Relaxed structures: Fm-3m LiF(100) on Pna21 ZnCl2(010)

5 cells of LiF(100) on 1 of ZnCl2(010), with [031] along [001]; the film is strained by +1.5% and −3.4% in the plane and +0.9% along its normal. The learned potential PET-MAD placed the film on the substrate, for up to three pairs of terminations. DFT then relaxed up to 6 Å on each side of the interface, with the rest of the substrate held and the rest of the film rigid, and the same atoms of each slab alone.

The interface (20 Cl, 45 F, 45 Li and 10 Zn atoms), relaxed in r2SCAN+rVV10:
120
Lattice="6.0558 0 0 0 6.3673 0 0 0 50.4" pbc="T T F"
Cl 0.786 3.21 7.182
Cl 3.706 5.823 7.704
Zn 2.578 3.917 8.021
Cl 3.825 2.721 9.49
Cl 0.764 0.401 9.564
Zn 3.042 0.617 9.559
Cl 3.786 5.943 11.45
Cl 0.75 3.685 11.508
Zn 0.004 5.832 11.485
Cl 0.754 0.51 13.361
Zn 6.044 2.644 13.381
Cl 3.771 2.719 13.368
Cl 0.743 3.648 15.273
Zn 3.016 3.723 15.26
Cl 3.781 5.857 15.28
Cl 0.743 0.464 17.133
Zn 3.016 0.539 17.146
Cl 3.781 2.673 17.126
Cl 0.754 3.694 19.046
Zn 6.044 5.828 19.025
Cl 3.771 5.903 19.039
Cl 0.76 0.521 20.885
Zn 6.054 2.648 20.922
Cl 3.778 2.735 20.87
Zn 3.003 3.793 22.711
Cl 0.751 3.763 22.752
Cl 3.886 5.852 22.96
Cl 3.857 2.682 24.528
Cl 0.661 0.6 24.567
Zn 2.825 0.647 24.58
F 3.139 0.285 26.566
Li 1.169 0.993 27.032
Li 3.722 2.365 27.145
Li 4.967 6.065 27.118
F 5.458 1.636 27.24
F 1.877 2.865 27.168
Li 0.061 3.528 27.184
F 4.307 4.212 27.211
Li 2.469 4.743 27.166
F 0.698 5.41 27.233
F 1.303 0.971 29.148
Li 1.87 2.879 29.144
Li 5.513 1.622 29.155
F 3.676 2.242 29.17
F 0.065 3.532 29.199
Li 4.309 4.185 29.163
F 2.501 4.834 29.169
Li 0.668 5.45 29.154
F 4.877 6.101 29.162
Li 3.088 0.357 29.299
F 3.09 0.355 31.201
Li 1.267 0.995 31.183
F 5.513 1.624 31.177
Li 3.701 2.278 31.181
F 1.881 2.899 31.18
Li 0.065 3.538 31.171
F 4.301 4.177 31.18
Li 2.479 4.798 31.18
F 0.669 5.453 31.176
Li 4.915 6.083 31.185
Li 3.092 0.356 33.185
F 1.275 0.993 33.185
Li 5.514 1.63 33.185
F 3.697 2.267 33.185
Li 1.881 2.903 33.185
F 0.064 3.54 33.185
Li 4.303 4.177 33.185
F 2.486 4.813 33.185
Li 0.669 5.45 33.185
F 4.908 6.087 33.185
F 3.092 0.356 35.187
Li 1.275 0.993 35.187
F 5.514 1.63 35.187
Li 3.697 2.267 35.187
F 1.881 2.903 35.187
Li 0.064 3.54 35.187
F 4.303 4.177 35.187
Li 2.486 4.813 35.187
F 0.669 5.45 35.187
Li 4.908 6.087 35.187
Li 3.092 0.356 37.188
F 1.275 0.993 37.188
Li 5.514 1.63 37.188
F 3.697 2.267 37.188
Li 1.881 2.903 37.188
F 0.064 3.54 37.188
Li 4.303 4.177 37.188
F 2.486 4.813 37.188
Li 0.669 5.45 37.188
F 4.908 6.087 37.188
F 3.092 0.356 39.189
Li 1.275 0.993 39.189
F 5.514 1.63 39.189
Li 3.697 2.267 39.189
F 1.881 2.903 39.189
Li 0.064 3.54 39.189
F 4.303 4.177 39.189
Li 2.486 4.813 39.189
F 0.669 5.45 39.189
Li 4.908 6.087 39.189
Li 3.095 0.359 41.2
F 1.277 0.993 41.192
Li 5.517 1.632 41.2
F 3.699 2.266 41.192
Li 1.884 2.906 41.2
F 0.066 3.54 41.192
Li 4.306 4.179 41.2
F 2.488 4.813 41.192
Li 0.672 5.453 41.2
F 4.91 6.087 41.192
Li 1.277 0.991 43.147
Li 3.699 2.264 43.147
Li 0.066 3.538 43.147
Li 2.488 4.811 43.147
Li 4.91 6.085 43.147
F 3.095 0.357 43.229
F 5.517 1.63 43.229
F 1.884 2.904 43.229
F 4.306 4.177 43.229
F 0.672 5.451 43.229

The strained slab of Fm-3m LiF(100) alone (45 F and 45 Li atoms), relaxed in r2SCAN+rVV10:
90
Lattice="6.0558 0 0 0 6.3673 0 0 0 30.24" pbc="T T F"
F 3.099 0.371 7.089
Li 1.282 1.005 7.149
F 5.521 1.645 7.089
Li 3.703 2.278 7.149
F 1.887 2.918 7.089
Li 0.07 3.553 7.149
F 4.31 4.192 7.089
Li 2.493 4.826 7.149
F 0.676 5.465 7.089
Li 4.914 6.1 7.149
Li 3.098 0.37 9.105
F 1.282 1.008 9.114
Li 5.52 1.643 9.101
F 3.704 2.282 9.114
Li 1.886 2.917 9.103
F 0.07 3.555 9.114
Li 4.309 4.191 9.102
F 2.493 4.829 9.114
Li 0.675 5.464 9.102
F 4.915 6.102 9.114
F 3.098 0.372 11.116
Li 1.28 1.007 11.117
F 5.52 1.646 11.116
Li 3.703 2.282 11.116
F 1.887 2.919 11.116
Li 0.069 3.554 11.116
F 4.309 4.192 11.116
Li 2.491 4.827 11.116
F 0.676 5.466 11.116
Li 4.914 6.101 11.116
Li 3.097 0.373 13.12
F 1.281 1.009 13.12
Li 5.52 1.646 13.12
F 3.703 2.283 13.12
Li 1.886 2.92 13.12
F 0.07 3.556 13.12
Li 4.309 4.193 13.12
F 2.492 4.83 13.12
Li 0.675 5.466 13.12
F 4.914 6.103 13.12
F 3.097 0.373 15.121
Li 1.281 1.009 15.121
F 5.52 1.646 15.121
Li 3.703 2.283 15.121
F 1.886 2.92 15.121
Li 0.07 3.556 15.121
F 4.309 4.193 15.121
Li 2.492 4.83 15.121
F 0.675 5.466 15.121
Li 4.914 6.103 15.121
Li 3.097 0.373 17.122
F 1.281 1.009 17.122
Li 5.52 1.646 17.122
F 3.703 2.283 17.122
Li 1.886 2.92 17.122
F 0.07 3.556 17.122
Li 4.309 4.193 17.122
F 2.492 4.83 17.122
Li 0.675 5.466 17.122
F 4.914 6.103 17.122
F 3.097 0.373 19.123
Li 1.281 1.009 19.123
F 5.52 1.646 19.123
Li 3.703 2.283 19.123
F 1.886 2.92 19.123
Li 0.07 3.556 19.123
F 4.309 4.193 19.123
Li 2.492 4.83 19.123
F 0.675 5.466 19.123
Li 4.914 6.103 19.123
Li 3.1 0.375 21.135
F 1.282 1.009 21.126
Li 5.523 1.649 21.135
F 3.705 2.283 21.126
Li 1.889 2.922 21.135
F 0.071 3.556 21.126
Li 4.312 4.196 21.135
F 2.494 4.83 21.126
Li 0.678 5.469 21.135
F 4.916 6.103 21.126
Li 1.283 1.007 23.082
Li 3.705 2.281 23.082
Li 0.071 3.554 23.082
Li 2.494 4.828 23.082
Li 4.916 6.101 23.082
F 3.1 0.373 23.164
F 5.523 1.647 23.164
F 1.889 2.92 23.164
F 4.312 4.194 23.164
F 0.678 5.467 23.164

The interface (20 Cl, 45 F, 45 Li and 10 Zn atoms), relaxed in r2SCAN+rVV10:
120
Lattice="6.0558 0 0 0 6.3673 0 0 0 50.4" pbc="T T F"
Cl 3.925 2.832 7.243
Cl 0.866 0.463 7.483
Zn 2.947 1.141 8.011
Zn 0.008 5.844 9.345
Cl 3.795 5.902 9.35
Cl 0.779 3.71 9.441
Cl 0.765 0.525 11.233
Zn 0.001 2.659 11.296
Cl 3.779 2.723 11.292
Cl 0.743 3.648 13.2
Zn 3.016 3.723 13.187
Cl 3.781 5.857 13.207
Cl 0.743 0.464 15.06
Zn 3.016 0.539 15.074
Cl 3.781 2.673 15.053
Cl 0.754 3.694 16.973
Zn 6.044 5.828 16.952
Cl 3.771 5.903 16.966
Cl 0.754 0.51 18.818
Zn 6.044 2.644 18.839
Cl 3.771 2.719 18.826
Cl 0.749 3.635 20.734
Zn 3.016 3.719 20.717
Cl 3.821 5.845 20.704
Zn 3.157 0.535 22.587
Cl 3.825 2.685 22.565
Cl 0.894 0.387 22.767
Cl 0.647 3.333 24.495
Zn 0.208 5.453 24.467
Cl 3.974 5.898 24.464
F 0.696 5.916 26.39
Li 1.355 1.421 27.025
Li 0.125 3.736 26.952
Li 2.61 5.147 27.017
Li 4.92 0.106 27.097
Li 3.767 2.618 27.147
F 4.43 4.521 27.125
F 3.112 0.717 27.153
F 5.566 1.937 27.153
F 1.98 3.29 27.187
F 5.009 0.047 29.089
Li 3.153 0.705 29.091
F 1.329 1.309 29.111
Li 5.593 1.981 29.1
F 3.775 2.615 29.141
Li 1.951 3.263 29.099
F 0.15 3.917 29.113
Li 4.384 4.523 29.075
F 2.533 5.186 29.085
Li 0.742 5.791 29.254
Li 4.974 0.07 31.125
F 3.166 0.7 31.116
Li 1.356 1.353 31.121
F 5.591 1.974 31.121
Li 3.773 2.616 31.11
F 1.954 3.254 31.119
Li 0.132 3.875 31.12
F 4.377 4.53 31.116
Li 2.572 5.158 31.124
F 0.745 5.798 31.145
F 4.985 0.067 33.126
Li 3.168 0.704 33.126
F 1.351 1.341 33.126
Li 5.59 1.978 33.126
F 3.773 2.614 33.126
Li 1.957 3.251 33.126
F 0.14 3.888 33.126
Li 4.379 4.524 33.126
F 2.562 5.161 33.126
Li 0.746 5.798 33.126
Li 4.985 0.067 35.127
F 3.168 0.704 35.127
Li 1.351 1.341 35.127
F 5.59 1.978 35.127
Li 3.773 2.614 35.127
F 1.957 3.251 35.127
Li 0.14 3.888 35.127
F 4.379 4.524 35.127
Li 2.562 5.161 35.127
F 0.746 5.798 35.127
F 4.985 0.067 37.128
Li 3.168 0.704 37.128
F 1.351 1.341 37.128
Li 5.59 1.978 37.128
F 3.773 2.614 37.128
Li 1.957 3.251 37.128
F 0.14 3.888 37.128
Li 4.379 4.524 37.128
F 2.562 5.161 37.128
Li 0.746 5.798 37.128
Li 4.985 0.067 39.129
F 3.168 0.704 39.129
Li 1.351 1.341 39.129
F 5.59 1.978 39.129
Li 3.773 2.614 39.129
F 1.957 3.251 39.129
Li 0.14 3.888 39.129
F 4.379 4.524 39.129
Li 2.562 5.161 39.129
F 0.746 5.798 39.129
F 4.987 0.067 41.132
Li 3.171 0.707 41.141
F 1.353 1.341 41.132
Li 5.593 1.98 41.141
F 3.775 2.614 41.132
Li 1.96 3.254 41.141
F 0.142 3.888 41.132
Li 4.382 4.527 41.141
F 2.564 5.161 41.132
Li 0.749 5.8 41.141
Li 4.987 0.065 43.087
Li 1.353 1.339 43.087
Li 3.775 2.612 43.087
Li 0.142 3.885 43.087
Li 2.564 5.159 43.087
F 3.171 0.705 43.169
F 5.593 1.978 43.169
F 1.96 3.252 43.169
F 4.382 4.525 43.169
F 0.749 5.798 43.169
